Relaxed structures: I4/mmm In(110) on Fd-3m HfW2(100)

5 cells of In(110) on 2 of HfW2(100), with [1-13] along [001]; the film is strained by +2.2% and +1.3% in the plane and −2.9% along its normal. The learned potential PET-MAD placed the film on the substrate, for up to three pairs of terminations. DFT then relaxed up to 6 Å on each side of the interface, with the rest of the substrate held and the rest of the film rigid, and the same atoms of each slab alone.

The interface (Hf14In25W28), relaxed in r2SCAN+rVV10:
67
Lattice="5.3444 5.3444 0 -5.3444 5.3444 0 0 0 38.4" pbc="T T F"
Hf 0.011 2.675 7.675
Hf 0.011 8.019 7.675
W -2.662 4.025 8.391
W 2.682 4.025 8.391
W -2.667 6.67 8.394
W 2.678 6.67 8.394
Hf -5.339 5.343 9.33
Hf 0.005 5.343 9.33
W -1.333 2.673 10.258
W 1.34 2.674 10.259
W -1.333 8.017 10.258
W 1.34 8.018 10.259
Hf -2.67 5.344 11.188
Hf 2.674 5.344 11.188
W 0.002 1.332 12.146
W 0.001 4.011 12.145
W 0.002 6.677 12.146
W 0.001 9.355 12.145
Hf -2.672 2.672 13.092
Hf 2.672 2.672 13.092
W -4.008 5.344 14.037
W -1.336 5.344 14.037
W 1.336 5.344 14.037
W 4.008 5.344 14.037
Hf 0.002 2.67 14.998
Hf -0.001 8.019 14.997
W -2.675 4.014 15.938
W 2.675 4.011 15.938
W -2.674 6.68 15.938
W 2.675 6.675 15.937
Hf 0.001 5.345 16.89
Hf 5.342 5.346 16.909
W -1.319 2.676 17.82
W 1.315 2.671 17.836
W -1.318 8.021 17.83
W 1.317 8.012 17.821
Hf -2.666 5.347 18.689
Hf 2.656 5.341 18.686
W -0.013 1.314 19.789
W -0.04 4.051 19.761
W 0.005 6.646 19.76
W 0.007 9.378 19.79
In -2.675 2.692 20.371
In -2.659 7.991 20.394
In 3.59 5.322 21.734
In -3.515 5.38 21.741
In 0.47 5.321 22.282
In -0.127 2.483 22.537
In 0.061 8.208 22.554
In 2.632 3.039 23.769
In 2.476 6.791 24.141
In -2.077 4.587 24.15
In -0.904 2.528 26.354
In 3.371 4.666 26.354
In 0.165 5.735 26.354
In -3.042 6.803 26.354
In 1.234 8.941 26.354
In 0.163 0.383 28.622
In 1.232 3.59 28.622
In -1.974 4.659 28.622
In 2.301 6.796 28.622
In -0.905 7.865 28.622
In -0.905 2.524 30.91
In 3.37 4.661 30.91
In 0.164 5.73 30.91
In -3.043 6.799 30.91
In 1.232 8.937 30.91

The strained slab of I4/mmm In(110) alone (In25), relaxed in r2SCAN+rVV10:
25
Lattice="5.3444 5.3444 0 -5.3444 5.3444 0 0 0 22.4" pbc="T T F"
In 3.34 4.634 6.441
In -0.95 2.492 6.462
In 0.117 5.683 6.455
In -3.073 6.758 6.465
In 1.194 8.915 6.467
In 1.206 3.561 8.838
In 2.257 6.76 8.838
In -0.94 7.84 8.842
In 0.121 0.361 8.855
In -2.009 4.626 8.868
In -0.935 2.506 11.208
In 3.34 4.644 11.208
In 0.133 5.712 11.208
In -3.073 6.781 11.208
In 1.202 8.919 11.208
In 0.132 0.361 13.476
In 1.201 3.568 13.476
In -2.006 4.637 13.476
In 2.27 6.774 13.476
In -0.937 7.843 13.476
In -0.937 2.501 15.765
In 3.339 4.639 15.765
In 0.132 5.708 15.765
In -3.075 6.777 15.765
In 1.201 8.915 15.765

The interface (Hf14In25W28), relaxed in r2SCAN+rVV10:
67
Lattice="5.3444 5.3444 0 -5.3444 5.3444 0 0 0 35.84" pbc="T T F"
W -2.668 4.111 6.528
W 2.676 4.111 6.528
W -2.667 6.581 6.53
W 2.678 6.581 6.53
Hf -5.339 5.346 7.378
Hf 0.005 5.346 7.378
W -1.326 2.672 8.252
W 1.336 2.676 8.252
W -1.326 8.017 8.252
W 1.336 8.021 8.252
Hf -2.668 5.344 9.199
Hf 2.676 5.344 9.199
W 0.002 1.333 10.152
W 0.003 4.009 10.154
W 0.002 6.678 10.152
W 0.002 9.354 10.154
Hf -2.672 2.673 11.085
Hf 2.672 2.673 11.085
W -4.008 5.344 12.053
W -1.336 5.344 12.053
W 1.336 5.344 12.053
W 4.008 5.344 12.053
Hf 0 2.672 12.998
Hf 0 8.017 12.998
W -2.675 4.006 13.944
W -2.674 6.684 13.944
W 2.668 6.677 13.948
W 2.668 4.013 13.952
Hf -0.013 5.346 14.903
Hf 5.341 5.342 14.891
W -1.335 2.66 15.849
W 1.323 7.998 15.846
W 1.326 2.693 15.851
W -1.338 8.032 15.85
Hf -2.69 5.341 16.669
Hf 2.66 5.343 16.757
W 0.039 1.282 17.7
W 0.031 9.394 17.734
W -0.062 4.062 17.754
W -0.066 6.64 17.754
Hf 2.664 2.732 18.518
Hf 2.645 7.942 18.491
In -2.151 5.292 19.534
In 4.037 5.383 19.792
In 1.261 5.353 19.903
In 0.082 2.618 20.26
In 0.001 8.07 20.329
In -2.775 7.161 21.774
In -3.602 4.234 22.153
In 3.387 4.599 22.582
In 0.145 5.991 22.698
In -1.055 2.538 22.838
In 0.053 0.468 24.891
In 1.122 3.675 24.891
In -2.085 4.744 24.891
In 2.191 6.882 24.891
In -1.016 7.951 24.891
In -1.017 2.599 27.159
In 3.258 4.737 27.159
In 0.052 5.806 27.159
In -3.155 6.875 27.159
In 1.12 9.012 27.159
In 0.052 0.464 29.448
In 1.121 3.671 29.448
In -2.086 4.74 29.448
In 2.189 6.877 29.448
In -1.017 7.946 29.448
